Relaxed structures: Ag(001) on C-ended W2C(110) (ζ-Fe2N structure)

The metal film is strained to fit the substrate, and the learned potential PET-MAD placed it. DFT then relaxed the substrate's upper half and the film's two nearest planes, with the rest of the film rigid.

The substrate's slab alone (36 C and 72 W atoms), relaxed in r2SCAN+rVV10:
108
Lattice="7.6788 -5.1952 0 7.6788 10.3903 0 0 0 29.4655" pbc="T T F"
C 7.039 -3.735 5.5
C 3.2 1.137 5.502
C 10.879 1.137 5.502
C 7.039 1.46 5.5
C 10.879 6.332 5.502
C 7.039 6.655 5.5
W 9.094 -3.071 5.757
W 5.256 0.473 5.756
W 9.094 2.124 5.757
W 5.256 5.668 5.756
W 12.934 5.668 5.756
W 9.094 7.319 5.757
W 6.268 -2.126 6.525
W 2.428 -0.471 6.526
W 10.107 -0.471 6.526
W 6.268 3.07 6.525
W 10.107 4.724 6.526
W 6.268 8.265 6.525
W 7.689 -4.768 7.279
W 7.689 0.428 7.279
W 3.85 2.17 7.279
W 11.529 2.17 7.279
W 7.689 5.623 7.279
W 11.529 7.365 7.279
W 8.781 -2.272 8.242
W 4.942 -0.327 8.243
W 8.781 2.923 8.242
W 4.942 4.869 8.243
W 12.62 4.869 8.243
W 8.781 8.118 8.242
C 3.019 -1.313 8.284
C 6.859 -1.285 8.284
C 3.019 3.883 8.284
C 6.859 3.91 8.284
C 10.698 3.883 8.284
C 6.859 9.105 8.284
W 6.082 -3.032 9.182
W 2.243 0.434 9.183
W 9.921 0.434 9.183
W 6.082 2.163 9.182
W 9.921 5.629 9.183
W 6.082 7.358 9.182
W 3.537 -2.176 10.085
W 7.377 -0.422 10.085
W 3.537 3.019 10.085
W 11.216 3.019 10.085
W 7.377 4.774 10.085
W 7.377 9.969 10.085
C 6.631 -3.898 11.03
W 8.543 -3.04 11.024
W 4.703 0.443 11.025
C 2.792 1.301 11.031
C 6.631 1.297 11.03
C 10.47 1.301 11.031
W 8.543 2.155 11.024
W 4.703 5.638 11.025
W 12.382 5.638 11.025
C 6.631 6.492 11.03
C 10.47 6.496 11.031
W 8.543 7.35 11.024
W 5.872 -2.19 12.015
C 3.964 -1.269 11.957
C 7.805 -1.329 11.958
W 2.03 -0.405 12.017
W 9.709 -0.405 12.017
W 5.872 3.005 12.015
W 13.55 3.005 12.015
C 3.964 3.926 11.957
C 7.805 3.866 11.958
C 11.643 3.926 11.957
W 9.709 4.79 12.017
C 7.805 9.061 11.958
W 7.099 -4.775 12.894
W 7.099 0.42 12.894
W 3.263 2.179 12.895
W 10.941 2.179 12.895
W 7.099 5.616 12.894
W 10.941 7.374 12.895
W 8.217 -2.227 13.842
W 4.378 -0.371 13.842
W 8.217 2.968 13.842
W 4.378 4.824 13.842
W 12.057 4.824 13.842
W 8.217 8.163 13.842
W 5.568 -3.061 14.611
W 1.729 0.464 14.611
W 9.407 0.464 14.611
W 5.568 2.134 14.611
W 9.407 5.659 14.611
W 5.568 7.329 14.611
C 7.484 -3.904 14.903
C 3.646 1.307 14.904
C 7.484 1.291 14.903
C 11.325 1.307 14.904
C 7.484 6.486 14.903
C 11.325 6.502 14.904
W 3.032 -2.019 15.45
W 6.872 -0.579 15.449
W 3.032 3.176 15.45
W 10.71 3.176 15.45
W 6.872 4.617 15.449
W 14.551 4.617 15.449
C 4.973 -1.384 15.751
C 8.812 -1.213 15.752
C 4.973 3.811 15.751
C 12.652 3.811 15.751
C 8.812 3.982 15.752
C 8.812 9.177 15.752

The strained film alone (56 Ag atoms), relaxed in r2SCAN+rVV10:
56
Lattice="7.6788 -5.1952 0 7.6788 10.3903 0 0 0 29.4655" pbc="T T F"
Ag 8.485 -2.994 17.923
Ag 5.742 -2.252 17.923
Ag 3 -1.51 17.923
Ag 9.033 -0.025 17.923
Ag 6.291 0.717 17.923
Ag 3.548 1.459 17.923
Ag 12.324 2.201 17.923
Ag 9.582 2.943 17.923
Ag 6.839 3.685 17.923
Ag 4.097 4.428 17.923
Ag 12.873 5.17 17.923
Ag 10.13 5.912 17.923
Ag 7.388 6.654 17.923
Ag 7.936 9.623 17.923
Ag 6.84 -4.107 19.892
Ag 7.388 -1.138 19.892
Ag 4.646 -0.396 19.892
Ag 1.903 0.346 19.892
Ag 10.679 1.088 19.892
Ag 7.937 1.831 19.892
Ag 5.194 2.573 19.892
Ag 2.452 3.315 19.892
Ag 11.228 4.057 19.892
Ag 8.485 4.799 19.892
Ag 5.743 5.541 19.892
Ag 11.776 7.026 19.892
Ag 9.034 7.768 19.892
Ag 6.291 8.51 19.892
Ag 8.487 -2.992 21.901
Ag 5.745 -2.25 21.901
Ag 3.002 -1.508 21.901
Ag 9.036 -0.023 21.901
Ag 6.293 0.719 21.901
Ag 3.551 1.461 21.901
Ag 12.327 2.203 21.901
Ag 9.584 2.945 21.901
Ag 6.842 3.687 21.901
Ag 4.099 4.43 21.901
Ag 12.875 5.172 21.901
Ag 10.133 5.914 21.901
Ag 7.39 6.656 21.901
Ag 7.939 9.625 21.901
Ag 6.842 -4.105 23.939
Ag 7.39 -1.137 23.939
Ag 4.648 -0.395 23.939
Ag 1.905 0.348 23.939
Ag 10.681 1.09 23.939
Ag 7.939 1.832 23.939
Ag 5.196 2.574 23.939
Ag 2.454 3.316 23.939
Ag 11.23 4.058 23.939
Ag 8.487 4.801 23.939
Ag 5.745 5.543 23.939
Ag 11.778 7.027 23.939
Ag 9.036 7.769 23.939
Ag 6.293 8.511 23.939
